Relaxed structures from a DFT study of O at the Σ7 (321)[-111] symmetric tilt grain boundary in bcc Mo

They can include metastable forms and reference structures, such as a clean host or a free molecule. Learned potentials proposed many of the starting structures, and made any amorphous part.

A periodic cell (Mo150O), relaxed in r2SCAN with the first 20 atoms held:
151
Lattice="7.2764 6.8065 0 -6.3669 6.8065 0 0 0 25.7458" pbc="T T T"
Mo -0.894 1.156 0.536
Mo -4.533 7.961 0.536
Mo -1.804 7.962 0.536
Mo 0.925 7.962 0.536
Mo 3.654 7.962 0.536
Mo -1.869 3.673 0.943
Mo 0.859 3.672 0.943
Mo 3.588 3.673 0.943
Mo -0.05 10.479 0.943
Mo 2.678 10.479 0.943
Mo 0.036 1.312 23.963
Mo -3.602 8.119 23.963
Mo -0.873 8.119 23.963
Mo 1.855 8.119 23.963
Mo 4.584 8.119 23.963
Mo -2.767 5.698 24.999
Mo -0.039 5.698 24.999
Mo 2.69 5.698 24.999
Mo 5.419 5.698 24.999
Mo 1.78 12.504 24.999
Mo -5.469 5.994 2.039
Mo -2.742 5.994 2.038
Mo -0.012 5.996 2.04
Mo 2.718 5.995 2.038
Mo 5.447 5.994 2.039
Mo -0.015 1.681 2.895
Mo -3.654 8.486 2.89
Mo -0.925 8.486 2.892
Mo 1.807 8.488 2.89
Mo 4.533 8.488 2.893
Mo -3.643 4.066 3.63
Mo -0.916 4.068 3.629
Mo 1.815 4.065 3.627
Mo -1.823 10.872 3.629
Mo 0.906 10.873 3.629
Mo -4.571 6.497 4.53
Mo -1.842 6.497 4.53
Mo 0.888 6.498 4.529
Mo 3.614 6.499 4.528
Mo 6.345 6.5 4.529
Mo -1.841 2.13 5.365
Mo 0.885 2.132 5.361
Mo -2.749 8.937 5.359
Mo -0.012 8.935 5.353
Mo 2.709 8.939 5.365
Mo -2.741 4.549 6.186
Mo -0.01 4.547 6.178
Mo 2.718 4.549 6.179
Mo -0.916 11.358 6.176
Mo 1.808 11.356 6.184
Mo -0.017 0.182 7.039
Mo -3.652 6.987 7.037
Mo -0.922 6.985 7.037
Mo 1.806 6.989 7.04
Mo 4.532 6.995 7.038
Mo -0.939 2.611 7.908
Mo 1.802 2.609 7.895
Mo -1.804 9.406 7.857
Mo 0.899 9.413 7.905
Mo 3.619 9.413 7.91
Mo -4.558 5.016 8.695
Mo -1.829 5.012 8.695
Mo 0.893 5.027 8.689
Mo 3.637 5.032 8.679
Mo -0.01 11.83 8.691
Mo -5.472 7.471 9.543
Mo -2.729 7.47 9.542
Mo -0.005 7.481 9.556
Mo 2.714 7.475 9.566
Mo 5.447 7.486 9.564
Mo 2.823 3.049 10.319
Mo -2.745 3.061 10.513
Mo -0.045 3.066 10.514
Mo -0.903 9.871 10.491
Mo 1.807 9.868 10.514
Mo -3.691 5.47 11.102
Mo -0.985 5.49 11.108
Mo 1.771 5.455 11.113
Mo 4.505 5.467 11.095
Mo 0.871 12.279 11.1
O 1.494 3.257 11.88
Mo -4.544 7.94 12.098
Mo -1.821 7.946 12.115
Mo 0.92 7.909 12.113
Mo 3.646 7.911 12.111
Mo -0.953 1.073 12.151
Mo -2.778 5.727 13.425
Mo -0.045 5.748 13.435
Mo 5.426 5.693 13.427
Mo 1.784 12.513 13.427
Mo 2.706 5.729 13.453
Mo -1.791 3.188 13.805
Mo 0.031 9.978 13.798
Mo 2.758 9.981 13.798
Mo 0.924 3.201 13.905
Mo -2.62 9.977 13.909
Mo 6.372 7.648 14.942
Mo -4.556 7.666 14.924
Mo -1.814 7.654 14.94
Mo 0.915 7.658 14.937
Mo 3.642 7.652 14.916
Mo -3.636 5.147 15.779
Mo -0.914 5.145 15.789
Mo 1.814 5.143 15.79
Mo 4.552 5.142 15.791
Mo 0.915 11.948 15.783
Mo 2.72 2.754 16.539
Mo -0.91 9.564 16.538
Mo 1.815 9.568 16.518
Mo 4.539 9.569 16.52
Mo -0.02 2.758 16.556
Mo -5.443 7.123 17.427
Mo -2.72 7.126 17.427
Mo 0.013 7.125 17.429
Mo 2.743 7.127 17.424
Mo 5.467 7.123 17.422
Mo -1.814 4.683 18.261
Mo 0.918 4.681 18.265
Mo 3.649 4.68 18.262
Mo 0.012 11.486 18.26
Mo 2.74 11.486 18.256
Mo -0.909 2.257 19.073
Mo 1.821 2.258 19.081
Mo -1.815 9.064 19.08
Mo 0.916 9.064 19.076
Mo 3.639 9.063 19.073
Mo -3.632 6.618 19.935
Mo -0.903 6.619 19.934
Mo 1.827 6.618 19.934
Mo 4.556 6.618 19.934
Mo 0.917 13.424 19.932
Mo -2.719 4.185 20.8
Mo 0.008 4.186 20.801
Mo 2.738 4.186 20.803
Mo -0.899 10.993 20.8
Mo 1.83 10.992 20.8
Mo 0.911 1.775 21.579
Mo -2.725 8.582 21.582
Mo 0.003 8.581 21.58
Mo 2.731 8.581 21.58
Mo 5.458 8.58 21.58
Mo -4.549 6.107 22.441
Mo -1.821 6.107 22.442
Mo 0.908 6.108 22.442
Mo 3.637 6.107 22.443
Mo 6.366 6.106 22.442
Mo -0.919 3.728 23.412
Mo 1.81 3.729 23.411
Mo -1.827 10.535 23.413
Mo 0.9 10.535 23.411
Mo 3.628 10.534 23.412

A periodic cell (Mo150O), relaxed in r2SCAN with the first 20 atoms held:
151
Lattice="7.2764 6.8065 0 -6.3669 6.8065 0 0 0 25.7458" pbc="T T T"
Mo -0.894 1.156 0.536
Mo -4.533 7.961 0.536
Mo -1.804 7.962 0.536
Mo 0.925 7.962 0.536
Mo 3.654 7.962 0.536
Mo -1.869 3.673 0.943
Mo 0.859 3.672 0.943
Mo 3.588 3.673 0.943
Mo -0.05 10.479 0.943
Mo 2.678 10.479 0.943
Mo 0.036 1.312 23.963
Mo -3.602 8.119 23.963
Mo -0.873 8.119 23.963
Mo 1.855 8.119 23.963
Mo 4.584 8.119 23.963
Mo -2.767 5.698 24.999
Mo -0.039 5.698 24.999
Mo 2.69 5.698 24.999
Mo 5.419 5.698 24.999
Mo 1.78 12.504 24.999
Mo -5.47 5.998 2.039
Mo -2.742 5.998 2.039
Mo -0.014 5.998 2.038
Mo 2.714 5.999 2.04
Mo 5.444 5.999 2.039
Mo -0.017 1.686 2.894
Mo -3.656 8.492 2.893
Mo -0.926 8.492 2.892
Mo 1.802 8.493 2.892
Mo 4.531 8.492 2.893
Mo -3.645 4.072 3.63
Mo -0.917 4.072 3.63
Mo 1.81 4.072 3.628
Mo -1.827 10.878 3.63
Mo 0.903 10.878 3.629
Mo -4.574 6.505 4.53
Mo -1.846 6.505 4.531
Mo 0.883 6.506 4.532
Mo 3.612 6.506 4.529
Mo 6.34 6.506 4.529
Mo -1.844 2.142 5.366
Mo 0.883 2.141 5.365
Mo -2.754 8.947 5.363
Mo -0.022 8.947 5.361
Mo 2.708 8.947 5.364
Mo -2.741 4.559 6.182
Mo -0.015 4.559 6.184
Mo 2.714 4.559 6.182
Mo -0.921 11.364 6.179
Mo 1.807 11.365 6.179
Mo -0.018 0.196 7.039
Mo -3.658 7.001 7.04
Mo -0.925 7.001 7.039
Mo 1.802 7.002 7.038
Mo 4.531 7.001 7.041
Mo -0.931 2.622 7.913
Mo 1.799 2.621 7.904
Mo -1.83 9.421 7.889
Mo 0.901 9.424 7.894
Mo 3.621 9.428 7.909
Mo -4.553 5.031 8.684
Mo -1.828 5.032 8.691
Mo 0.898 5.035 8.69
Mo 3.624 5.033 8.673
Mo -0.012 11.842 8.682
Mo -5.476 7.494 9.558
Mo -2.726 7.502 9.55
Mo 0.003 7.492 9.553
Mo 2.727 7.499 9.559
Mo 5.437 7.498 9.557
Mo -0.871 9.883 10.439
Mo -2.73 3.076 10.531
Mo -0.005 3.073 10.515
Mo 2.697 3.06 10.453
Mo 1.829 9.884 10.514
Mo -3.678 5.493 11.084
Mo -0.945 5.489 11.092
Mo 1.787 5.467 11.097
Mo 4.491 5.487 11.072
Mo 0.888 12.339 11.055
Mo -0.893 1.101 12.132
Mo -4.507 7.939 12.115
Mo -1.805 7.871 12.097
Mo 0.94 7.913 12.11
Mo 3.664 7.913 12.124
O -1.302 10.575 12.456
Mo -2.751 5.662 13.407
Mo -0.033 5.679 13.419
Mo 2.656 5.724 13.435
Mo 5.403 5.67 13.421
Mo 1.794 12.485 13.397
Mo -1.787 3.15 13.825
Mo 0.947 3.154 13.817
Mo 2.755 9.957 13.82
Mo 0.103 9.949 13.892
Mo -2.759 9.973 13.887
Mo -4.546 7.625 14.92
Mo -1.823 7.642 14.914
Mo 0.923 7.627 14.944
Mo 3.647 7.632 14.932
Mo 6.374 7.645 14.926
Mo -3.635 5.131 15.773
Mo -0.904 5.129 15.774
Mo 1.816 5.128 15.793
Mo 4.549 5.145 15.804
Mo 0.912 11.937 15.765
Mo -0.003 2.74 16.521
Mo 2.714 2.743 16.53
Mo 1.827 9.548 16.538
Mo -0.915 9.553 16.523
Mo 4.545 9.554 16.519
Mo -5.439 7.11 17.42
Mo -2.711 7.113 17.413
Mo 0.012 7.114 17.422
Mo 2.744 7.115 17.429
Mo 5.476 7.113 17.422
Mo -1.806 4.669 18.252
Mo 0.92 4.671 18.26
Mo 3.653 4.67 18.265
Mo 0.017 11.475 18.257
Mo 2.744 11.478 18.254
Mo 1.825 2.246 19.071
Mo -0.902 2.25 19.073
Mo -1.814 9.056 19.073
Mo 0.916 9.057 19.076
Mo 3.647 9.055 19.077
Mo -3.627 6.61 19.928
Mo -0.901 6.612 19.93
Mo 1.827 6.611 19.932
Mo 4.559 6.612 19.932
Mo 0.92 13.417 19.93
Mo -2.716 4.181 20.798
Mo 0.011 4.18 20.799
Mo 2.74 4.181 20.8
Mo -0.897 10.987 20.801
Mo 1.832 10.987 20.798
Mo 0.915 1.769 21.578
Mo -2.725 8.576 21.578
Mo 0.004 8.576 21.578
Mo 2.733 8.577 21.578
Mo 5.462 8.577 21.579
Mo -4.548 6.104 22.44
Mo -1.82 6.104 22.439
Mo 0.909 6.105 22.441
Mo 3.637 6.106 22.44
Mo 6.367 6.105 22.441
Mo -0.918 3.727 23.41
Mo 1.811 3.727 23.411
Mo -1.826 10.534 23.41
Mo 0.903 10.533 23.413
Mo 3.63 10.534 23.41

A periodic cell (Mo150O), relaxed in r2SCAN with the first 20 atoms held:
151
Lattice="7.2764 6.8065 0 -6.3669 6.8065 0 0 0 25.7458" pbc="T T T"
Mo -0.894 1.156 0.536
Mo -4.533 7.961 0.536
Mo -1.804 7.962 0.536
Mo 0.925 7.962 0.536
Mo 3.654 7.962 0.536
Mo -1.869 3.673 0.943
Mo 0.859 3.672 0.943
Mo 3.588 3.673 0.943
Mo -0.05 10.479 0.943
Mo 2.678 10.479 0.943
Mo 0.036 1.312 23.963
Mo -3.602 8.119 23.963
Mo -0.873 8.119 23.963
Mo 1.855 8.119 23.963
Mo 4.584 8.119 23.963
Mo -2.767 5.698 24.999
Mo -0.039 5.698 24.999
Mo 2.69 5.698 24.999
Mo 5.419 5.698 24.999
Mo 1.78 12.504 24.999
Mo -5.468 5.996 2.037
Mo -2.741 5.998 2.038
Mo -0.01 5.997 2.038
Mo 2.719 5.997 2.038
Mo 5.447 5.997 2.038
Mo -0.015 1.683 2.892
Mo -3.653 8.489 2.891
Mo -0.923 8.49 2.892
Mo 1.806 8.49 2.892
Mo 4.534 8.489 2.894
Mo -3.643 4.069 3.628
Mo -0.913 4.071 3.625
Mo 1.817 4.069 3.627
Mo -1.821 10.876 3.629
Mo 0.906 10.876 3.63
Mo -4.57 6.504 4.528
Mo -1.84 6.502 4.528
Mo 0.89 6.504 4.529
Mo 3.617 6.502 4.53
Mo 6.346 6.502 4.529
Mo -1.84 2.138 5.366
Mo 0.89 2.136 5.359
Mo -2.744 8.943 5.359
Mo -0.015 8.943 5.362
Mo 2.711 8.945 5.366
Mo -2.736 4.556 6.177
Mo -0.004 4.553 6.174
Mo 2.724 4.554 6.181
Mo -0.918 11.363 6.183
Mo 1.809 11.357 6.184
Mo -0.012 0.184 7.036
Mo -3.65 6.993 7.031
Mo -0.916 6.997 7.035
Mo 1.811 6.997 7.04
Mo 4.538 6.996 7.04
Mo -0.921 2.608 7.892
Mo 1.816 2.611 7.883
Mo -1.816 9.418 7.891
Mo 0.9 9.425 7.907
Mo 3.622 9.42 7.91
Mo -4.548 5.022 8.688
Mo -1.823 5.02 8.671
Mo 0.912 5.032 8.68
Mo 3.637 5.033 8.694
Mo -0.001 11.835 8.693
Mo -5.452 7.485 9.544
Mo -2.722 7.49 9.533
Mo 0.013 7.477 9.563
Mo 2.74 7.495 9.562
Mo 5.46 7.495 9.555
Mo 0.035 3.025 10.435
Mo 2.814 3.023 10.441
Mo -2.716 3.071 10.521
Mo -0.887 9.871 10.516
Mo 1.831 9.88 10.524
Mo -3.663 5.493 11.079
Mo -0.981 5.535 11.056
Mo 1.817 5.451 11.111
Mo 4.505 5.474 11.092
Mo 0.879 12.294 11.087
Mo -0.871 1.098 12.119
O 0.387 4.261 12.059
Mo -4.488 7.916 12.104
Mo -1.774 7.924 12.124
Mo 0.956 7.939 12.124
Mo 3.686 7.925 12.118
Mo -2.757 5.656 13.426
Mo 5.449 5.683 13.419
Mo 1.806 12.471 13.411
Mo -0.063 5.728 13.469
Mo 2.741 5.742 13.46
Mo -2.725 9.99 13.815
Mo 0.013 9.972 13.821
Mo 2.736 9.953 13.823
Mo -1.853 3.124 13.933
Mo 0.92 3.172 13.894
Mo -4.56 7.632 14.918
Mo -1.845 7.649 14.922
Mo 0.892 7.648 14.938
Mo 3.635 7.628 14.944
Mo 6.37 7.63 14.931
Mo -3.641 5.142 15.789
Mo -0.911 5.144 15.794
Mo 1.818 5.139 15.783
Mo 4.553 5.132 15.788
Mo 0.913 11.943 15.781
Mo -0.002 2.742 16.535
Mo 2.716 2.749 16.529
Mo -0.924 9.56 16.521
Mo 1.808 9.56 16.522
Mo 4.537 9.556 16.523
Mo -5.448 7.116 17.425
Mo -2.724 7.119 17.422
Mo 0.005 7.119 17.424
Mo 2.737 7.117 17.429
Mo 5.468 7.114 17.425
Mo -1.816 4.673 18.268
Mo 0.913 4.673 18.26
Mo 3.647 4.672 18.26
Mo 0.008 11.479 18.259
Mo 2.735 11.479 18.262
Mo -0.913 2.252 19.076
Mo 1.82 2.253 19.077
Mo -1.818 9.06 19.075
Mo 0.908 9.059 19.074
Mo 3.635 9.056 19.077
Mo -3.635 6.616 19.933
Mo -0.906 6.614 19.933
Mo 1.822 6.612 19.934
Mo 4.552 6.612 19.934
Mo 0.914 13.42 19.932
Mo -2.722 4.184 20.802
Mo 0.007 4.181 20.803
Mo 2.735 4.183 20.8
Mo -0.902 10.989 20.8
Mo 1.825 10.99 20.8
Mo 0.91 1.772 21.58
Mo -2.728 8.578 21.579
Mo 0.001 8.579 21.579
Mo 2.73 8.579 21.578
Mo 5.458 8.579 21.579
Mo -4.552 6.106 22.441
Mo -1.823 6.106 22.442
Mo 0.906 6.107 22.441
Mo 3.635 6.106 22.442
Mo 6.364 6.105 22.442
Mo -0.919 3.728 23.412
Mo 1.81 3.728 23.411
Mo -1.828 10.533 23.412
Mo 0.9 10.533 23.411
Mo 3.628 10.533 23.41

A periodic cell (Mo150O), relaxed in r2SCAN with the first 20 atoms held:
151
Lattice="7.2764 6.8065 0 -6.3669 6.8065 0 0 0 25.7458" pbc="T T T"
Mo -0.894 1.156 0.536
Mo -4.533 7.961 0.536
Mo -1.804 7.962 0.536
Mo 0.925 7.962 0.536
Mo 3.654 7.962 0.536
Mo -1.869 3.673 0.943
Mo 0.859 3.672 0.943
Mo 3.588 3.673 0.943
Mo -0.05 10.479 0.943
Mo 2.678 10.479 0.943
Mo 0.036 1.312 23.963
Mo -3.602 8.119 23.963
Mo -0.873 8.119 23.963
Mo 1.855 8.119 23.963
Mo 4.584 8.119 23.963
Mo -2.767 5.698 24.999
Mo -0.039 5.698 24.999
Mo 2.69 5.698 24.999
Mo 5.419 5.698 24.999
Mo 1.78 12.504 24.999
Mo -5.476 5.98 2.039
Mo -2.747 5.98 2.039
Mo -0.018 5.979 2.04
Mo 2.711 5.98 2.039
Mo 5.44 5.981 2.039
Mo -0.021 1.655 2.895
Mo -3.658 8.46 2.896
Mo -0.929 8.46 2.895
Mo 1.799 8.46 2.897
Mo 4.527 8.461 2.896
Mo -3.652 4.036 3.627
Mo -0.923 4.036 3.628
Mo 1.806 4.037 3.628
Mo -1.832 10.843 3.63
Mo 0.896 10.843 3.629
Mo -4.58 6.46 4.531
Mo -1.853 6.459 4.533
Mo 0.876 6.46 4.533
Mo 3.604 6.458 4.532
Mo 6.333 6.458 4.531
Mo -1.854 2.087 5.366
Mo 0.879 2.085 5.364
Mo -2.758 8.892 5.362
Mo -0.032 8.892 5.365
Mo 2.695 8.893 5.365
Mo -2.754 4.498 6.189
Mo -0.026 4.5 6.186
Mo 2.701 4.497 6.184
Mo -0.937 11.303 6.184
Mo 1.794 11.303 6.184
Mo -0.033 0.12 7.035
Mo -3.667 6.927 7.04
Mo -0.935 6.929 7.043
Mo 1.788 6.928 7.045
Mo 4.513 6.929 7.038
Mo -0.942 2.541 7.895
Mo 1.787 2.541 7.891
Mo -1.849 9.347 7.897
Mo 0.878 9.349 7.899
Mo 3.6 9.35 7.899
Mo -4.578 4.955 8.701
Mo -1.848 4.955 8.703
Mo 0.876 4.957 8.709
Mo 3.603 4.954 8.705
Mo -0.034 11.761 8.696
Mo -5.484 7.387 9.535
Mo -2.74 7.392 9.546
Mo 5.42 7.403 9.543
Mo -0.022 7.39 9.567
Mo 2.699 7.401 9.558
Mo -0.062 2.991 10.449
Mo -2.776 3.005 10.469
Mo 2.685 2.982 10.461
Mo -0.929 9.802 10.466
Mo 1.784 9.808 10.487
Mo -3.676 5.383 11.135
Mo 4.49 5.372 11.12
Mo 0.85 12.184 11.112
Mo -0.955 5.364 11.156
Mo 1.773 5.37 11.157
Mo -0.955 1.039 12.039
Mo -4.599 7.836 12.006
Mo -1.828 7.901 12.101
Mo 0.905 7.887 12.09
Mo 3.623 7.873 12.094
Mo 0.791 3.343 13.145
Mo -2.695 10.095 13.172
Mo 5.423 5.751 13.443
Mo 1.762 12.566 13.438
Mo -2.804 5.8 13.466
Mo -0.063 5.807 13.475
Mo 2.707 5.855 13.464
Mo -1.84 3.26 13.625
Mo 0.018 10.003 13.719
Mo 2.736 10.031 13.702
O 2.204 3.105 14.614
Mo -4.5 7.835 14.849
Mo -0.862 0.977 14.867
Mo 0.93 7.739 14.938
Mo 3.68 7.744 14.923
Mo -1.777 7.724 14.96
Mo -3.635 5.192 15.774
Mo -0.908 5.195 15.799
Mo 1.815 5.205 15.814
Mo 4.58 5.222 15.793
Mo 0.937 12.023 15.769
Mo -0.886 9.638 16.532
Mo 1.832 9.624 16.502
Mo 4.561 9.624 16.496
Mo -0.019 2.81 16.566
Mo 2.798 2.826 16.626
Mo -5.418 7.191 17.39
Mo -2.7 7.181 17.409
Mo 0.037 7.178 17.433
Mo 2.76 7.176 17.414
Mo 5.492 7.171 17.4
Mo -1.801 4.735 18.257
Mo 0.934 4.729 18.265
Mo 3.674 4.741 18.27
Mo 0.038 11.541 18.251
Mo 2.756 11.54 18.251
Mo -0.896 2.305 19.061
Mo 1.843 2.299 19.083
Mo -1.787 9.107 19.091
Mo 0.935 9.107 19.07
Mo 3.656 9.109 19.062
Mo -3.621 6.662 19.924
Mo -0.894 6.658 19.931
Mo 1.841 6.657 19.931
Mo 4.574 6.665 19.925
Mo 0.929 13.467 19.92
Mo -2.709 4.214 20.793
Mo 0.019 4.213 20.796
Mo 2.753 4.218 20.799
Mo -0.883 11.024 20.797
Mo 1.841 11.025 20.791
Mo 0.912 1.802 21.578
Mo -2.72 8.608 21.581
Mo 0.014 8.607 21.58
Mo 2.74 8.608 21.577
Mo 5.465 8.606 21.576
Mo -4.543 6.126 22.433
Mo -1.815 6.124 22.435
Mo 0.914 6.126 22.438
Mo 3.644 6.124 22.439
Mo 6.374 6.125 22.436
Mo -0.917 3.739 23.407
Mo 1.811 3.738 23.407
Mo -1.824 10.545 23.406
Mo 0.904 10.546 23.405
Mo 3.631 10.545 23.403

A periodic cell (Mo150O), relaxed in r2SCAN with the first 20 atoms held:
151
Lattice="7.2764 6.8065 0 -6.3669 6.8065 0 0 0 25.7458" pbc="T T T"
Mo -0.894 1.156 0.536
Mo -4.533 7.961 0.536
Mo -1.804 7.962 0.536
Mo 0.925 7.962 0.536
Mo 3.654 7.962 0.536
Mo -1.869 3.673 0.943
Mo 0.859 3.672 0.943
Mo 3.588 3.673 0.943
Mo -0.05 10.479 0.943
Mo 2.678 10.479 0.943
Mo 0.036 1.312 23.963
Mo -3.602 8.119 23.963
Mo -0.873 8.119 23.963
Mo 1.855 8.119 23.963
Mo 4.584 8.119 23.963
Mo -2.767 5.698 24.999
Mo -0.039 5.698 24.999
Mo 2.69 5.698 24.999
Mo 5.419 5.698 24.999
Mo 1.78 12.504 24.999
Mo -5.465 5.98 2.039
Mo -2.737 5.981 2.038
Mo -0.007 5.982 2.039
Mo 2.721 5.98 2.037
Mo 5.45 5.981 2.038
Mo -0.009 1.657 2.896
Mo -3.645 8.462 2.894
Mo -0.917 8.463 2.895
Mo 1.811 8.464 2.895
Mo 4.539 8.463 2.894
Mo -3.637 4.038 3.628
Mo -0.909 4.04 3.629
Mo 1.821 4.04 3.628
Mo -1.818 10.847 3.628
Mo 0.912 10.845 3.629
Mo -4.562 6.463 4.532
Mo -1.834 6.463 4.531
Mo 0.894 6.464 4.53
Mo 3.623 6.464 4.531
Mo 6.353 6.464 4.532
Mo -1.829 2.092 5.367
Mo 0.9 2.09 5.36
Mo -2.739 8.898 5.361
Mo -0.011 8.899 5.362
Mo 2.716 8.9 5.367
Mo -2.731 4.506 6.187
Mo -0.004 4.503 6.181
Mo 2.725 4.504 6.18
Mo -0.91 11.311 6.183
Mo 1.82 11.31 6.187
Mo -0.003 0.126 7.038
Mo -3.636 6.933 7.04
Mo -0.911 6.936 7.04
Mo 1.812 6.939 7.036
Mo 4.541 6.935 7.035
Mo -0.915 2.55 7.894
Mo 1.821 2.547 7.89
Mo -1.815 9.356 7.887
Mo 0.902 9.36 7.902
Mo 3.635 9.355 7.903
Mo -4.538 4.959 8.71
Mo -1.816 4.959 8.711
Mo 0.906 4.969 8.697
Mo 3.642 4.969 8.691
Mo 0.007 11.768 8.702
Mo -5.433 7.394 9.533
Mo 2.729 7.421 9.549
Mo -2.703 7.396 9.55
Mo 0.003 7.415 9.557
Mo 5.47 7.407 9.55
Mo 2.766 3.009 10.431
Mo -2.743 2.996 10.5
Mo 0.003 2.99 10.457
Mo -0.911 9.817 10.496
Mo 1.813 9.811 10.487
Mo 1.798 5.412 11.1
Mo 4.518 5.396 11.1
Mo 0.902 12.193 11.135
Mo -3.642 5.365 11.158
Mo -0.918 5.37 11.163
Mo -0.911 1.014 12.023
Mo -4.489 7.863 12.023
Mo -1.777 7.885 12.089
Mo 0.941 7.884 12.101
Mo 3.65 7.857 12.066
Mo 0.982 3.347 12.962
Mo -1.789 3.247 13.35
Mo 2.696 5.739 13.444
Mo 5.388 5.696 13.436
Mo -2.777 5.801 13.486
Mo -0.043 5.806 13.487
Mo 1.773 12.617 13.462
Mo -2.696 9.992 13.694
Mo 0.049 10.009 13.731
Mo 2.777 10.056 13.658
O 0.102 2.447 14.561
Mo -1.832 7.748 14.928
Mo 0.937 7.742 14.924
Mo 3.64 7.748 14.883
Mo -4.597 7.85 14.891
Mo 6.255 7.614 14.96
Mo -3.65 5.225 15.793
Mo -0.925 5.246 15.832
Mo 1.824 5.182 15.785
Mo 4.526 5.166 15.784
Mo 0.906 12 15.778
Mo -0.907 9.621 16.514
Mo 1.816 9.628 16.498
Mo 4.526 9.637 16.511
Mo 0.01 2.846 16.588
Mo 2.764 2.823 16.591
Mo -5.452 7.178 17.42
Mo -2.733 7.187 17.418
Mo 0.013 7.181 17.421
Mo 2.738 7.167 17.407
Mo 5.456 7.175 17.41
Mo -1.817 4.729 18.262
Mo 0.92 4.734 18.27
Mo 3.654 4.73 18.268
Mo 0.007 11.532 18.254
Mo 2.732 11.537 18.251
Mo -0.917 2.306 19.084
Mo 1.815 2.301 19.091
Mo -1.81 9.103 19.084
Mo 0.917 9.106 19.066
Mo 3.637 9.108 19.066
Mo -3.638 6.658 19.932
Mo -0.907 6.658 19.929
Mo 1.826 6.66 19.93
Mo 4.548 6.658 19.933
Mo 0.91 13.46 19.926
Mo -2.727 4.216 20.795
Mo 0.006 4.218 20.801
Mo 2.735 4.214 20.804
Mo -0.9 11.02 20.796
Mo 1.825 11.019 20.792
Mo 0.904 1.799 21.582
Mo -2.728 8.605 21.581
Mo 0.003 8.606 21.581
Mo 2.727 8.608 21.579
Mo 5.453 8.604 21.576
Mo -4.553 6.124 22.437
Mo -1.823 6.125 22.437
Mo 0.906 6.125 22.439
Mo 3.637 6.125 22.436
Mo 6.365 6.123 22.438
Mo -0.923 3.737 23.406
Mo 1.808 3.738 23.407
Mo -1.829 10.544 23.407
Mo 0.898 10.544 23.406
Mo 3.628 10.543 23.403
